Relaxed point defects in HfCu4Te4 (P-43m)

Each is one defect in a periodic cell, named by the atoms that it adds and removes. Nearby atoms may have rearranged, and its site needn't be the most stable one. Unless it was free, the lattice is the bulk crystal's, which may come from another functional.

Hf in place of one Te atom (Cu24Hf7Te23, charge +2), loosely relaxed in r2SCAN:
54
Lattice="-6.0628 -6.0628 6.0628 -6.0628 6.0628 6.0628 -6.0628 0 -12.1255" pbc="T T T"
Cu -9.09 -3.011 -9.071
Cu -6.014 0.08 -9.132
Cu -9.147 3.116 -8.933
Te -7.673 1.546 -7.541
Te -10.666 4.577 -7.512
Cu -12.035 -2.98 -6.084
Hf -6.023 -0.035 -5.973
Hf -12.097 0.059 -6.039
Cu -12.138 3.056 -5.99
Cu -9.169 -0.135 -5.859
Hf -11.979 -5.847 -5.711
Cu -9.973 -4.015 -5.372
Te -13.681 4.482 -4.488
Te -7.605 -1.633 -4.437
Te -10.567 1.566 -4.42
Hf -11.806 -3.443 -3.374
Cu -12.079 -0.094 -2.994
Cu -6.051 0.008 -2.991
Cu -9.053 3.046 -2.971
Te -7.636 -4.477 -1.587
Te -10.449 -1.604 -1.586
Te -10.563 4.568 -1.591
Te -4.457 -1.52 -1.527
Te -13.678 1.575 -1.516
Te -7.583 1.576 -1.516
Cu -14.992 -0.146 -0.112
Cu -9.065 -6.032 -0.007
Cu -12.067 -3.047 -0.047
Cu -6.052 -3.029 -0.029
Hf -12.082 0.003 0.04
Cu -12.089 3.06 -0.007
Hf -6.018 0.008 0.052
Cu -2.975 0.008 0.053
Cu -8.98 0.059 0.107
Cu -6.031 3.054 0.058
Te -10.535 -4.498 1.594
Te -13.638 -1.584 1.57
Te -7.591 -1.582 1.599
Te -10.54 1.565 1.562
Te -4.463 1.596 1.616
Te -7.631 4.521 1.603
Cu -6.083 0.056 3.03
Cu -9.047 -3.058 3.13
Cu -12.116 0.028 3.067
Cu -9.101 3.045 3.063
Te -10.559 -1.542 4.52
Te -4.493 -1.475 4.482
Te -7.598 1.589 4.535
Te -7.543 -4.531 4.598
Cu -9.181 0.119 5.988
Hf -12.147 0.018 6.087
Te -7.656 -1.577 7.653
Te -10.566 1.578 7.657
Cu -12.129 0.02 9.11

Hf in place of one Te atom (Cu24Hf7Te23, charge +4), loosely relaxed in r2SCAN:
54
Lattice="-6.0628 -6.0628 6.0628 -6.0628 6.0628 6.0628 -6.0628 0 -12.1255" pbc="T T T"
Cu -6.274 -0.157 -9.092
Te -7.668 1.548 -7.733
Te -10.58 -1.787 -7.433
Cu -9.165 -0.021 -6.123
Hf -6.177 0.017 -6.053
Hf -12.097 -5.946 -6.009
Cu -10.438 -3.853 -5.545
Te -10.597 1.581 -4.624
Te -7.738 -1.601 -4.527
Cu -12.157 0.017 -3.151
Cu -9.159 2.996 -3.089
Cu -6.172 -0.042 -3.013
Cu -7.789 -1.665 -1.762
Te -7.831 -4.422 -1.747
Te -10.591 -1.556 -1.724
Te -13.716 1.567 -1.688
Te -4.514 -1.531 -1.593
Te -7.648 1.624 -1.584
Te -10.651 4.432 -1.592
Cu -11.974 -3.164 -0.26
Cu -9.213 -6.021 -0.125
Cu -9.076 -0.057 -0.112
Hf -12.146 0.015 -0.131
Cu -15.312 0.186 -0.115
Cu -6.135 -2.867 -0.046
Hf -6.11 0.026 -0.012
Cu -3.078 0.081 -0.034
Cu -6.102 3.095 0.01
Cu -12.299 2.944 0.057
Te -10.651 -4.507 1.542
Te -13.853 -1.521 1.455
Te -10.609 1.52 1.481
Te -7.753 4.566 1.495
Te -7.698 -1.545 1.571
Te -4.556 1.576 1.564
Hf -15.716 0.3 2.569
Cu -3.126 -2.989 2.916
Cu -12.276 0.03 2.945
Cu -6.085 -0.016 3.004
Cu -9.154 3.012 2.978
Cu -9.14 -3.077 3.065
Te -10.662 -1.504 4.424
Te -7.647 1.556 4.436
Te -7.63 -4.468 4.558
Hf -12.246 0.018 5.976
Hf -6.137 -0.044 6.013
Cu -9.188 0.071 6.005
Cu -6.103 3.044 5.962
Te -10.725 1.609 7.516
Te -7.721 4.481 7.453
Te -7.763 -1.457 7.595
Cu -12.282 0.08 9.033
Cu -9.172 -2.947 9.07
Te -10.706 -1.475 10.475

Hf in place of one Te atom (Cu24Hf7Te23, charge -2, atomic moments summing to 1.4 μB), loosely relaxed in r2SCAN:
54
Lattice="-6.0628 -6.0628 6.0628 -6.0628 6.0628 6.0628 -6.0628 0 -12.1255" pbc="T T T"
Cu -5.893 0.185 -9.107
Te -7.614 1.551 -7.653
Cu -9.156 0.04 -6.095
Hf -6.214 -0.058 -5.983
Cu -3.11 -0.033 -5.989
Cu -11.994 -3.013 -5.914
Hf -11.914 -5.694 -5.71
Te -10.596 1.59 -4.541
Te -7.841 -1.62 -4.432
Te -4.571 1.497 -4.448
Hf -10.402 -3.964 -4.024
Cu -12.118 -0.024 -3.09
Cu -6.175 -0.041 -2.996
Cu -9.201 3.046 -2.975
Cu -15.229 -2.903 -2.884
Te -13.648 1.573 -1.711
Te -7.799 -4.47 -1.553
Te -10.633 -1.643 -1.611
Te -4.571 -1.527 -1.519
Te -7.69 1.56 -1.526
Te -10.647 4.541 -1.509
Te -16.622 -1.376 -1.413
Cu -12.139 -3.092 0.011
Cu -6.156 -3.011 0
Cu -9.164 -0.067 -0.049
Hf -12.279 -0.038 -0.03
Cu -3.048 0.038 0.017
Cu -12.233 3.005 0.023
Cu -6.107 3.049 0.032
Hf -6.116 0.031 0.057
Cu -15.188 0.422 0.311
Te -10.631 1.508 1.527
Te -13.667 -1.702 1.594
Te -7.708 -1.548 1.588
Te -1.567 -1.484 1.55
Te -4.531 1.606 1.591
Te -7.654 4.508 1.622
Cu -13.748 1.722 1.798
Cu -3.044 -2.94 2.986
Cu -12.226 -0.011 3.027
Cu -6.117 0.043 3.036
Cu -9.221 3.039 3.027
Cu -9.139 -3.065 3.125
Te -10.636 -1.51 4.52
Te -4.561 -1.515 4.493
Te -7.668 1.628 4.499
Te -7.627 -4.504 4.551
Hf -12.239 0.041 6.069
Hf -6.135 0.04 6.056
Cu -9.154 0.064 6.069
Cu -6.099 3.141 6.065
Te -7.685 -1.546 7.601
Te -10.647 1.593 7.624
Cu -12.16 0.021 9.152

Hf in place of one Te atom (Cu24Hf7Te23, charge +3, atomic moments summing to 0.7 μB), loosely relaxed in r2SCAN:
54
Lattice="-6.0628 -6.0628 6.0628 -6.0628 6.0628 6.0628 -6.0628 0 -12.1255" pbc="T T T"
Te -7.595 -1.537 -10.571
Cu -9.068 -2.988 -9.104
Cu -6.084 0.007 -9.064
Cu -9.161 3.096 -8.988
Te -10.551 -1.509 -7.611
Te -7.699 1.559 -7.54
Cu -12.046 -3.005 -6.064
Hf -6.017 -0.021 -5.971
Hf -12.09 0.068 -6.04
Cu -12.115 3.054 -5.979
Hf -11.97 -5.852 -5.8
Cu -9.169 -0.143 -5.843
Cu -10.007 -4.065 -5.268
Te -7.59 -1.629 -4.433
Te -10.562 1.563 -4.402
Hf -11.863 -3.399 -3.331
Cu -12.09 -0.106 -2.993
Cu -6.044 0.009 -2.99
Cu -9.043 3.05 -2.971
Te -7.636 -4.476 -1.59
Te -10.452 -1.623 -1.591
Te -10.549 4.569 -1.577
Te -4.448 -1.525 -1.534
Te -13.684 1.582 -1.514
Te -7.577 1.579 -1.52
Cu -14.989 -0.155 -0.127
Cu -9.051 -6.015 0.011
Cu -12.072 -3.041 -0.042
Cu -6.048 -3.029 -0.038
Hf -12.083 0.013 0.039
Hf -6.023 -0.001 0.04
Cu -2.995 0.019 0.035
Cu -12.086 3.05 0.01
Cu -8.962 0.073 0.114
Cu -6.028 3.056 0.054
Te -10.539 -4.488 1.599
Te -13.643 -1.575 1.566
Te -7.586 -1.586 1.599
Te -10.533 1.559 1.567
Te -4.474 1.575 1.61
Te -7.621 4.527 1.606
Cu -6.083 0.038 3.038
Cu -9.05 -3.047 3.119
Cu -12.119 0.029 3.069
Cu -9.089 3.046 3.055
Te -10.552 -1.54 4.52
Te -7.585 1.607 4.542
Te -7.551 -4.536 4.574
Te -4.594 4.558 4.589
Cu -9.179 0.135 5.972
Hf -12.138 0.027 6.086
Te -7.676 -1.56 7.643
Te -10.549 1.592 7.646
Cu -12.11 0.028 9.093

Hf in place of one Te atom (Cu24Hf7Te23, charge +1, atomic moments summing to 0.7 μB), relaxed in r2SCAN:
54
Lattice="-6.0628 -6.0628 6.0628 -6.0628 6.0628 6.0628 -6.0628 0 -12.1255" pbc="T T T"
Cu -9.058 -3.005 -9.08
Cu -6.028 0.065 -9.113
Cu -9.148 3.124 -8.924
Te -7.679 1.547 -7.532
Te -10.651 4.588 -7.489
Cu -12.057 -2.997 -6.063
Hf -12.098 0.037 -6.036
Hf -6.027 -0.041 -5.982
Cu -12.133 3.045 -6.006
Cu -9.158 -0.12 -5.897
Hf -11.95 -5.773 -5.69
Cu -9.959 -3.999 -5.304
Te -7.613 -1.634 -4.451
Te -13.664 4.493 -4.505
Te -10.56 1.563 -4.432
Hf -11.808 -3.466 -3.424
Cu -12.084 -0.078 -3
Cu -6.052 -0.005 -2.998
Cu -9.055 3.043 -2.977
Te -7.628 -4.48 -1.581
Te -10.458 -1.611 -1.593
Te -10.556 4.558 -1.581
Te -4.459 -1.521 -1.525
Te -13.673 1.551 -1.522
Te -7.578 1.57 -1.525
Cu -9.064 -6.033 -0.002
Cu -12.075 -3.048 -0.039
Cu -6.052 -3.026 -0.024
Cu -15.043 -0.082 -0.019
Hf -12.085 -0.014 0.025
Cu -12.096 3.05 -0.016
Cu -8.998 0.047 0.072
Hf -6.015 0.011 0.052
Cu -2.974 0.016 0.053
Cu -6.031 3.052 0.05
Te -10.535 -4.504 1.592
Te -13.635 -1.586 1.572
Te -7.596 -1.565 1.59
Te -10.54 1.56 1.554
Te -4.462 1.601 1.612
Te -7.622 4.516 1.602
Cu -6.069 0.053 3.03
Cu -9.042 -3.051 3.117
Cu -12.12 0.023 3.061
Cu -9.1 3.039 3.063
Te -10.56 -1.543 4.514
Te -4.497 -1.495 4.477
Te -7.599 1.577 4.535
Te -7.556 -4.533 4.57
Cu -9.17 0.097 6.006
Hf -12.141 0.018 6.088
Te -7.681 -1.538 7.678
Te -10.566 1.58 7.657
Cu -12.122 0.01 9.12

Hf in place of one Te atom (Cu24Hf7Te23, charge -1, atomic moments summing to 0.7 μB), relaxed in r2SCAN:
54
Lattice="-6.0628 -6.0628 6.0628 -6.0628 6.0628 6.0628 -6.0628 0 -12.1255" pbc="T T T"
Cu -5.885 0.249 -9.163
Te -7.628 1.547 -7.623
Cu -9.163 0.027 -6.067
Cu -12.041 -3.074 -5.962
Hf -6.183 -0.05 -5.984
Cu -3.111 -0.022 -6
Hf -11.953 -5.742 -5.768
Te -10.604 1.59 -4.526
Te -7.802 -1.601 -4.421
Te -4.574 1.514 -4.447
Hf -10.438 -3.878 -4.076
Cu -12.113 -0.026 -3.077
Cu -6.158 -0.02 -2.977
Cu -9.185 3.044 -2.969
Cu -15.227 -2.923 -2.892
Te -13.675 1.554 -1.68
Te -10.619 -1.643 -1.6
Te -7.77 -4.458 -1.528
Te -4.557 -1.526 -1.524
Te -7.69 1.559 -1.516
Te -10.645 4.566 -1.546
Te -16.638 -1.405 -1.426
Cu -12.155 -3.072 0.025
Cu -6.119 -3.005 0.011
Cu -9.153 -0.064 -0.029
Hf -12.263 -0.042 -0.037
Cu -3.051 0.029 0.022
Cu -12.246 3.005 0.014
Cu -6.101 3.047 0.028
Hf -6.105 0.026 0.055
Cu -15.252 0.42 0.358
Te -10.635 1.524 1.52
Te -13.708 -1.645 1.583
Te -7.687 -1.549 1.591
Te -1.567 -1.492 1.553
Te -4.523 1.602 1.597
Te -7.658 4.507 1.605
Cu -13.79 1.722 1.83
Cu -3.031 -2.951 2.999
Cu -12.224 0.009 3.026
Cu -6.103 0.036 3.042
Cu -9.206 3.038 3.027
Cu -9.137 -3.042 3.109
Te -7.652 -4.528 4.519
Te -10.634 -1.509 4.511
Te -4.559 -1.547 4.524
Te -7.665 1.612 4.501
Hf -12.214 0.036 6.08
Cu -9.149 0.048 6.069
Hf -6.128 0.04 6.06
Cu -6.11 3.122 6.061
Te -7.662 -1.568 7.61
Te -10.627 1.583 7.631
Cu -12.155 0.007 9.137

Hf in place of one Cu atom (Cu23Hf7Te24, charge +3), loosely relaxed in r2SCAN:
54
Lattice="-6.0628 -6.0628 6.0628 -6.0628 6.0628 6.0628 -6.0628 0 -12.1255" pbc="T T T"
Cu -6.137 -0.071 -9.075
Te -7.644 1.566 -7.643
Cu -9.162 0.052 -6.126
Hf -6.004 0.073 -6.134
Te -10.646 -4.567 -4.572
Te -7.578 -1.479 -4.557
Te -10.573 1.568 -4.506
Cu -12.182 0.042 -3.09
Hf -9.089 -3.057 -3.039
Cu -6 0.057 -2.979
Cu -9.103 3.011 -3.024
Te -4.485 -1.543 -1.555
Te -13.695 1.562 -1.573
Te -7.614 1.569 -1.563
Te -10.566 4.487 -1.571
Te -10.607 -1.491 -1.511
Cu -15.134 -0.069 -0.064
Cu -12.166 -3.057 0.035
Hf -6.06 0.001 0.011
Cu -3.054 0.023 0.017
Cu -12.082 3.001 -0.038
Cu -6.051 3.022 -0.019
Cu -5.99 -2.982 0.062
Cu -9.027 0.042 0.054
Hf -12.193 0.064 0.071
Cu -9.116 5.987 0.059
Te -10.545 -4.498 1.558
Te -13.698 -1.589 1.568
Te -7.606 -1.556 1.587
Te -10.54 1.559 1.568
Te -4.507 1.569 1.555
Te -7.617 4.476 1.582
Cu -9.083 -3.028 3.019
Cu -12.069 -0.065 3.001
Cu -6.059 0.027 3.026
Cu -3.055 -3.034 3.052
Cu -9.103 3.032 3.06
Te -7.643 -4.513 4.483
Te -10.534 -1.566 4.494
Te -4.522 -1.548 4.474
Te -7.613 1.568 4.493
Te -4.51 4.486 4.476
Te -13.614 1.501 4.572
Cu -6.133 -2.985 5.996
Cu -9.07 0.022 6.036
Hf -6.152 5.971 5.987
Hf -12.049 -0.088 6.139
Hf -6.075 -0.001 6.054
Cu -6.066 3.018 6.067
Te -7.644 -1.555 7.614
Te -10.54 1.546 7.627
Te -7.662 4.475 7.623
Cu -9.101 -3.029 9.067
Cu -12.123 0.013 9.09

One interstitial Cu atom (Cu49Hf12Te48, charge +1), loosely relaxed in r2SCAN:
109
Lattice="6.0628 12.1255 6.0628 6.0628 6.0628 -12.1255 -6.0628 12.1255 -6.0628" pbc="T T T"
Te 1.53 19.76 -16.607
Cu 3.028 15.127 -15.15
Cu -0.006 18.155 -15.15
Cu 2.989 21.245 -15.109
Te 1.559 16.616 -13.686
Te 4.488 19.763 -13.645
Cu 3.031 12.097 -12.127
Cu -0.001 15.135 -12.124
Hf -0.001 18.167 -12.121
Cu 3.013 18.167 -12.115
Hf 6.058 18.179 -12.113
Cu 3.038 24.249 -12.111
Hf 6.063 24.236 -12.122
Te 4.506 10.565 -10.558
Te 1.569 13.673 -10.565
Te -1.56 16.613 -10.561
Te 4.49 16.623 -10.566
Te 1.549 19.732 -10.561
Te 4.502 22.69 -10.555
Cu 3.048 9.055 -9.104
Cu 0.028 12.08 -9.123
Cu 6.059 12.151 -9.098
Cu -3.038 15.132 -9.094
Cu 9.094 15.126 -9.09
Cu 3.016 15.164 -9.077
Cu -0.009 18.169 -9.08
Cu 6.057 18.16 -9.095
Cu 3.029 21.192 -9.094
Cu 9.091 21.213 -9.092
Cu 6.062 24.261 -9.093
Te -1.54 13.644 -7.664
Te 4.509 7.602 -7.613
Te 1.579 10.541 -7.642
Te 7.603 10.59 -7.608
Te 4.5 13.685 -7.623
Te 1.515 16.592 -7.59
Te 7.628 16.621 -7.622
Te 4.496 19.724 -7.62
Te 1.564 22.684 -7.621
Te 7.617 22.689 -7.629
Te 4.504 25.81 -7.623
Cu 3.03 6.033 -6.063
Cu 0.032 9.053 -6.091
Cu 6.06 9.087 -6.056
Hf 0.019 12.085 -6.082
Cu 3.056 12.089 -6.095
Cu 6.062 15.144 -6.061
Hf -0.009 18.186 -6.05
Cu 3.023 18.151 -6.064
Hf 6.061 18.172 -6.06
Cu 9.095 18.198 -6.065
Hf 12.12 18.187 -6.06
Cu -0.002 21.205 -6.06
Cu 6.06 21.217 -6.067
Hf 6.061 24.247 -6.065
Cu 3.032 24.262 -6.066
Hf 6.05 12.133 -6.044
Cu -2.983 12.163 -6.023
Cu -0.067 15.085 -6.016
Te 1.57 7.606 -4.496
Te -1.545 10.517 -4.518
Te 4.494 10.552 -4.5
Te 1.593 13.658 -4.527
Te 7.622 13.677 -4.494
Te 4.5 16.619 -4.497
Te 10.564 16.629 -4.507
Te -1.587 16.655 -4.478
Te 1.559 19.731 -4.503
Te 7.616 19.746 -4.511
Te 4.493 22.686 -4.508
Cu -1.631 13.721 -4.42
Cu -0.04 12.165 -3.08
Cu -0.001 6.035 -3.036
Cu 3.022 9.094 -3.014
Cu 6.06 12.094 -3.032
Cu 3.033 15.131 -3.025
Cu 9.094 15.158 -3.029
Cu 0.02 18.179 -3.014
Cu 6.063 18.194 -3.035
Cu 3.017 21.227 -3.027
Te 1.57 4.504 -1.562
Te -1.558 7.598 -1.561
Te 4.505 7.616 -1.555
Te 1.526 10.587 -1.588
Te 4.505 13.664 -1.557
Te 1.571 16.624 -1.557
Te 7.618 16.63 -1.565
Te -1.548 19.739 -1.551
Te 4.502 19.748 -1.568
Te 1.582 22.725 -1.543
Cu -0.007 3.038 -0.02
Hf 0.004 6.052 0.002
Cu 3.022 6.089 -0.005
Cu -0.013 9.103 -0.012
Cu 3.027 12.095 -0.008
Hf 6.064 12.108 0.002
Cu 0.025 15.166 0.021
Cu 6.058 15.16 -0.003
Cu 3.034 18.199 -0.002
Hf 6.058 18.18 0.002
Cu 0.01 21.229 -0.003
Te 1.546 7.637 1.548
Te 4.5 10.558 1.57
Te 1.559 13.665 1.561
Te 7.615 13.685 1.551
Te 4.492 16.625 1.558
Te 1.556 19.747 1.553
Cu 6.066 12.137 3.031
Te 4.509 13.685 4.506

One Cu vacancy (Cu47Hf12Te48, charge -1), relaxed in r2SCAN:
107
Lattice="6.0628 12.1255 6.0628 6.0628 6.0628 -12.1255 -6.0628 12.1255 -6.0628" pbc="T T T"
Hf 0.016 18.212 -18.17
Te 1.584 19.772 -16.601
Cu 0.031 18.211 -15.161
Te 1.565 16.631 -13.685
Cu 6.092 9.089 -12.095
Hf -0.001 12.129 -12.125
Cu 3.03 12.097 -12.125
Cu 0.007 15.153 -12.121
Hf 0.003 18.179 -12.122
Cu 3.038 18.219 -12.139
Cu 6.051 21.203 -12.135
Cu 3.028 24.224 -12.13
Te 4.502 10.565 -10.558
Te 1.561 13.671 -10.563
Te 7.611 13.69 -10.574
Te -1.557 16.628 -10.557
Te 4.495 16.636 -10.573
Te 1.55 19.757 -10.576
Te 4.507 22.695 -10.554
Cu 3.035 9.07 -9.09
Cu -0.004 12.1 -9.094
Cu 6.08 12.112 -9.086
Cu -3.028 15.132 -9.09
Cu 3.029 15.171 -9.094
Cu -0.005 18.219 -9.095
Cu 6.064 18.16 -9.096
Cu 3.033 21.193 -9.094
Cu 6.06 24.279 -9.096
Te 4.506 7.611 -7.614
Te 1.566 10.566 -7.62
Te 7.642 10.558 -7.636
Te -1.552 13.675 -7.618
Te 4.509 13.688 -7.629
Te 1.548 16.638 -7.628
Te 7.633 16.629 -7.62
Te 4.507 19.732 -7.618
Te 1.565 22.689 -7.617
Te 7.613 22.701 -7.631
Te 4.507 25.822 -7.617
Cu 3.031 6.038 -6.064
Hf -0.001 6.067 -6.062
Cu 0.002 9.091 -6.054
Cu 6.072 9.119 -6.081
Hf 0.002 12.116 -6.059
Hf 6.074 12.119 -6.073
Cu 3.03 12.155 -6.066
Cu 6.066 15.143 -6.062
Cu -0.021 15.182 -6.05
Hf -0.013 18.182 -6.051
Cu 3.03 18.161 -6.062
Hf 6.067 18.175 -6.062
Cu 9.097 18.214 -6.067
Cu 0 21.206 -6.059
Cu 6.056 21.234 -6.068
Cu 3.028 24.278 -6.067
Cu -3.036 12.153 -6.028
Te 1.561 7.609 -4.501
Te -1.562 10.569 -4.496
Te 4.496 10.576 -4.513
Te 1.548 13.694 -4.511
Te 7.625 13.676 -4.494
Te -1.579 16.623 -4.485
Te 4.508 16.625 -4.496
Te 10.569 16.653 -4.5
Te 1.567 19.738 -4.499
Te 7.613 19.759 -4.512
Te 4.493 22.701 -4.511
Cu -0.001 6.034 -3.033
Cu -3.028 9.073 -3.027
Cu 3.03 9.11 -3.033
Cu 6.062 12.099 -3.033
Cu -0.015 12.156 -3.024
Cu 3.03 15.13 -3.029
Cu 9.099 15.172 -3.038
Cu -0.006 18.16 -3.036
Cu 6.057 18.215 -3.034
Cu 3.023 21.235 -3.025
Te 1.565 4.502 -1.561
Te -1.558 7.604 -1.557
Te 4.495 7.627 -1.553
Te 1.551 10.574 -1.567
Te -1.572 13.706 -1.571
Te 4.506 13.67 -1.555
Te 1.568 16.63 -1.555
Te 7.613 16.639 -1.569
Te -1.552 19.738 -1.552
Te 4.507 19.759 -1.555
Te 1.562 22.715 -1.555
Hf 0.001 6.05 0.003
Cu 3.036 6.055 0.016
Cu -0.005 9.107 -0.004
Hf -0.011 12.137 -0.01
Cu 3.029 12.097 0.002
Hf 6.063 12.113 0.005
Cu 6.056 15.172 -0.006
Hf 0.005 18.181 0.005
Cu 3.029 18.216 -0.002
Cu -0.006 21.244 -0.004
Te 4.505 10.566 1.573
Te 1.562 13.673 1.562
Te 7.611 13.697 1.552
Te 4.492 16.639 1.552
Te 1.55 19.765 1.551
Cu 3.032 9.064 3.033
Cu 6.058 12.15 3.035
Cu 3.031 15.157 3.033
Te 4.514 13.702 4.515
